Relaxed surfaces of Mg2RhGa (Fm-3m)

Miller indices refer to the conventional cell with roughly a = 6.2 Å. A slab's termination, or an adsorbate's site, needn't be the most stable one. Unless it was free, the lattice is the bulk crystal's, which may come from another functional.

A (311) slab (14 Ga, 28 Mg and 14 Rh atoms), relaxed in r2SCAN+rVV10 with the first 22 atoms held:
56
Lattice="7.7419 0 0 2.5806 8.559 0 0 0 27.6814" pbc="T T F"
Mg 7.742 2.334 11.458
Mg 9.032 6.614 11.458
Rh 5.161 3.112 11.935
Rh 6.452 7.392 11.935
Mg 2.581 3.89 12.411
Mg 3.871 8.17 12.411
Ga 6.452 0.389 12.888
Ga 7.742 4.669 12.888
Mg 3.871 1.167 13.364
Mg 5.161 5.447 13.364
Rh 1.29 1.945 13.841
Rh 2.581 6.225 13.841
Mg 6.452 2.723 14.317
Mg 7.742 7.003 14.317
Ga 3.871 3.501 14.794
Ga 5.161 7.781 14.794
Mg 0 0 15.27
Mg 1.29 4.279 15.27
Rh 5.161 0.778 15.747
Rh 6.452 5.058 15.747
Mg 2.581 1.556 16.223
Mg 3.871 5.836 16.223
Ga 3.008 3.784 7.333
Ga 5.517 3.016 7.606
Mg 7.605 4.83 7.713
Mg 4.522 8.007 7.679
Mg 6.295 0.364 7.755
Rh 3.759 1.332 8.315
Rh 4.997 5.411 8.292
Mg 1.05 2.194 8.555
Mg 2.345 6.174 8.633
Ga 6.844 7.297 8.96
Rh 2.898 8.53 9.843
Mg 3.776 3.552 9.871
Rh 8.966 4.309 10.154
Mg 5.404 0.883 10.433
Ga 4.454 6.591 10.399
Ga 2.682 0.783 10.469
Mg 6.469 4.862 10.46
Mg 4.918 3.008 17.249
Ga 7.641 3.107 17.212
Mg 6.434 7.587 17.221
Ga 8.449 5.859 17.282
Rh 3.937 8.14 17.527
Mg 6.547 0.338 17.81
Rh 2.263 3.919 17.839
Ga 6.059 5.153 18.721
Mg 2.816 6.275 19.049
Mg 1.531 1.697 19.126
Rh 6.564 2.558 19.366
Rh 7.906 7.039 19.389
Mg 4.027 3.526 19.926
Mg 8.381 4.442 20.002
Mg 5.298 7.619 19.968
Ga 4.806 0.875 20.075
Ga 7.314 0.107 20.348

A (311) slab (7 Ga, 14 Mg and 7 Rh atoms), relaxed in r2SCAN+rVV10 with the first 10 atoms held:
28
Lattice="4.4698 0 0 -2.2349 7.4123 0 0 0 27.2049" pbc="T T F"
Ga 2.235 6.065 11.458
Mg 2.235 3.369 11.935
Rh 2.235 0.674 12.411
Mg 0 5.391 12.888
Ga 0 2.695 13.364
Mg 0 0 13.841
Rh 2.235 4.717 14.317
Mg 2.235 2.022 14.794
Ga 0 6.738 15.27
Mg 0 4.043 15.747
Mg 2.235 0.631 7.208
Ga 0 5.457 7.65
Mg 0 2.703 8.048
Rh 2.235 7.397 8.605
Mg 2.235 4.722 9.038
Ga 2.235 2.01 9.563
Mg 0 6.745 10.053
Rh 0 4.076 10.501
Mg 0 1.351 10.967
Rh 0 1.36 16.301
Mg 2.235 5.848 16.794
Ga 2.235 2.727 17.294
Rh 0 3.656 18.379
Ga 0 0.829 18.72
Mg 0 6.475 18.826
Rh 2.235 1.734 19.473
Mg 2.235 4.385 19.566
Mg 0 2.524 20.751

A (331) slab (16 Ga, 32 Mg and 16 Rh atoms), relaxed in r2SCAN+rVV10 with the first 22 atoms held:
64
Lattice="8.9395 0 0 2.2349 9.7416 0 0 0 25.9415" pbc="T T F"
Mg 2.235 2.564 11.158
Mg 6.705 2.564 11.158
Rh 4.47 1.025 11.521
Rh 8.94 1.025 11.521
Mg 4.47 9.229 11.883
Mg 8.94 9.229 11.883
Ga 2.235 7.691 12.246
Ga 6.705 7.691 12.246
Mg 4.47 6.153 12.608
Mg 8.94 6.153 12.608
Rh 2.235 4.614 12.971
Rh 6.705 4.614 12.971
Mg 4.47 3.076 13.333
Mg 8.94 3.076 13.333
Ga 2.235 1.538 13.696
Ga 6.705 1.538 13.696
Mg 0 0 14.058
Mg 4.47 0 14.058
Rh 4.47 8.203 14.421
Rh 8.94 8.203 14.421
Mg 2.235 6.665 14.783
Mg 6.705 6.665 14.783
Mg 7.381 2.026 7.194
Mg 8.449 8.281 7.267
Mg 4.451 8.255 7.51
Rh 10.835 9.412 7.62
Mg 4.126 4.948 7.753
Ga 2.034 6.867 7.848
Ga 1.455 1.332 7.86
Ga 6.493 6.391 8.016
Mg 8.912 5.022 8.076
Rh 2.12 3.506 8.719
Rh 6.48 3.923 8.77
Mg 4.375 1.961 8.861
Ga 7.067 0.341 9.407
Ga 8.835 2.791 9.645
Rh 9.166 7.425 9.739
Mg 6.624 8.711 9.735
Mg 2.729 8.671 9.844
Rh 4.71 6.747 9.943
Mg 2.043 5.565 10.429
Ga 4.533 4.219 10.506
Mg 7.172 5.606 10.552
Mg 1.767 3.623 15.389
Ga 4.407 5.01 15.436
Mg 6.896 3.664 15.512
Rh 4.23 2.481 15.998
Mg 6.21 0.558 16.097
Mg 2.315 0.518 16.207
Rh 8.714 1.804 16.203
Ga 9.044 6.438 16.296
Ga 10.813 8.888 16.534
Mg 4.564 7.268 17.08
Rh 2.46 5.306 17.172
Rh 6.819 5.723 17.223
Ga 2.447 2.838 17.926
Mg 8.967 4.207 17.865
Ga 6.905 2.362 18.094
Ga 7.485 7.897 18.081
Mg 4.813 4.281 18.188
Rh 9.279 9.558 18.322
Mg 4.488 0.974 18.432
Mg 0.491 0.948 18.674
Mg 10.498 7.203 18.747

A (111) slab (8 Ga, 16 Mg and 8 Rh atoms), relaxed in r2SCAN+rVV10 with the first 14 atoms held:
32
Lattice="4.4698 0 0 0 7.7419 0 0 0 28.9382" pbc="T T F"
Mg 0 0 11.732
Mg 2.235 3.871 11.732
Rh 0 2.581 12.644
Rh 2.235 6.452 12.644
Mg 2.235 1.29 13.557
Mg 0 5.161 13.557
Ga 0 0 14.469
Ga 2.235 3.871 14.469
Mg 0 2.581 15.381
Mg 2.235 6.452 15.381
Rh 2.235 1.29 16.294
Rh 0 5.161 16.294
Mg 0 0 17.206
Mg 2.235 3.871 17.206
Mg 2.235 0.305 7.531
Ga 0 1.969 7.597
Mg 0 4.779 7.984
Rh 2.235 2.879 8.554
Rh 0 7.499 9.045
Mg 2.235 5.953 9.564
Mg 0 2.613 10.119
Ga 2.235 0.961 10.306
Ga 0 5.283 10.9
Ga 2.235 6.33 18.038
Ga 0 2.91 18.632
Mg 2.235 1.258 18.819
Mg 0 5.66 19.374
Rh 2.235 4.114 19.893
Rh 0 0.992 20.385
Mg 2.235 6.833 20.954
Ga 2.235 1.902 21.341
Mg 0 3.566 21.407

A (211) slab (8 Ga, 16 Mg and 8 Rh atoms), relaxed in r2SCAN+rVV10 with the first 16 atoms held:
32
Lattice="4.4698 0 0 0 10.9487 0 0 0 23.3722" pbc="T T F"
Mg 0 0.912 9.751
Rh 0 3.65 9.751
Mg 0 6.387 9.751
Ga 0 9.124 9.751
Rh 2.235 0 11.041
Mg 2.235 2.737 11.041
Ga 2.235 5.474 11.041
Mg 2.235 8.211 11.041
Ga 0 1.825 12.331
Mg 0 4.562 12.331
Rh 0 7.299 12.331
Mg 0 10.036 12.331
Mg 2.235 0.912 13.622
Rh 2.235 3.65 13.622
Mg 2.235 6.387 13.622
Ga 2.235 9.124 13.622
Mg 0 1.881 6.87
Mg 0 7.361 6.971
Ga 0 4.756 7.537
Ga 2.235 0.362 7.556
Rh 0 10.195 7.597
Mg 2.235 8.667 8.107
Mg 2.235 3.251 8.258
Rh 2.235 5.903 8.403
Rh 0 1.396 14.969
Mg 0 4.048 15.114
Mg 0 9.581 15.266
Ga 2.235 2.543 15.835
Ga 0 6.937 15.816
Rh 2.235 8.052 15.775
Mg 2.235 10.887 16.401
Mg 2.235 5.418 16.502
